Relaxed surfaces of MoAlB (Cmcm)

Miller indices refer to the conventional cell with roughly a = 3.2 Å, b = 14.0 Å, c = 3.1 Å. A slab's termination, or an adsorbate's site, needn't be the most stable one. Unless it was free, the lattice is the bulk crystal's, which may come from another functional.

A (010) slab with S added as an adsorbate (Al16B16Mo16S), relaxed in RPBE with the first 32 atoms held:
49
Lattice="0 6.4661 0 -6.2479 -3.2331 0 0 0 27.2418" pbc="T T F"
Al -3.905 0 6.041
Al -0.781 0 6.041
Al -3.905 3.233 6.041
Al -0.781 3.233 6.041
Mo -5.467 -1.617 7.603
Mo -5.467 1.617 7.603
Mo -2.343 1.617 7.603
Mo -2.343 4.85 7.603
B -3.905 0 8.365
B -0.781 0 8.365
B -3.905 3.233 8.365
B -0.781 3.233 8.365
B -5.467 0 9.309
B -2.343 0 9.309
B -5.467 3.233 9.309
B -2.343 3.233 9.309
Mo -3.905 -1.617 10.095
Mo -3.905 1.617 10.095
Mo -0.781 1.617 10.095
Mo -0.781 4.85 10.095
Al -5.467 0 11.64
Al -2.343 0 11.64
Al -5.467 3.233 11.64
Al -2.343 3.233 11.64
Al -3.905 -1.617 13.102
Al -3.905 1.617 13.102
Al -0.781 1.617 13.102
Al -0.781 4.85 13.102
Mo -5.467 0 14.647
Mo -2.343 0 14.647
Mo -5.467 3.233 14.647
Mo -2.343 3.233 14.647
B -3.905 -1.616 15.433
B -3.905 1.616 15.415
B -0.772 1.617 15.469
B -0.79 4.85 15.469
B -5.472 -1.616 16.4
B -5.477 1.617 16.375
B -2.333 1.617 16.375
B -2.337 4.85 16.4
Mo -3.905 0.008 17.098
Mo -3.905 3.226 17.097
Mo -0.781 0.001 17.206
Mo -0.781 3.233 17.206
Al -5.451 1.617 18.69
Al -2.359 1.617 18.691
Al -5.355 -1.617 18.874
Al -2.455 4.849 18.875
S -3.905 -1.613 20.658

A (010) slab with S added as an adsorbate (Al16B16Mo16S), relaxed in RPBE with the first 32 atoms held:
49
Lattice="0 6.4661 0 -6.2479 -3.2331 0 0 0 27.2418" pbc="T T F"
Al -3.905 0 6.041
Al -0.781 0 6.041
Al -3.905 3.233 6.041
Al -0.781 3.233 6.041
Mo -5.467 -1.617 7.603
Mo -5.467 1.617 7.603
Mo -2.343 1.617 7.603
Mo -2.343 4.85 7.603
B -3.905 0 8.365
B -0.781 0 8.365
B -3.905 3.233 8.365
B -0.781 3.233 8.365
B -5.467 0 9.309
B -2.343 0 9.309
B -5.467 3.233 9.309
B -2.343 3.233 9.309
Mo -3.905 -1.617 10.095
Mo -3.905 1.617 10.095
Mo -0.781 1.617 10.095
Mo -0.781 4.85 10.095
Al -5.467 0 11.64
Al -2.343 0 11.64
Al -5.467 3.233 11.64
Al -2.343 3.233 11.64
Al -3.905 -1.617 13.102
Al -3.905 1.617 13.102
Al -0.781 1.617 13.102
Al -0.781 4.85 13.102
Mo -5.467 0 14.647
Mo -2.343 0 14.647
Mo -5.467 3.233 14.647
Mo -2.343 3.233 14.647
B -3.905 -1.617 15.434
B -3.905 1.617 15.434
B -0.781 1.613 15.434
B -0.781 4.854 15.434
B -5.464 -1.607 16.377
B -5.464 1.607 16.377
B -2.346 1.626 16.377
B -2.346 4.84 16.377
Mo -3.891 0 17.139
Mo -0.781 0 17.133
Mo -3.919 3.233 17.139
Mo -0.781 3.233 17.181
Al -5.435 -1.602 18.717
Al -5.435 1.602 18.717
Al -2.375 1.631 18.717
Al -2.375 4.835 18.717
S -0.781 0 19.877
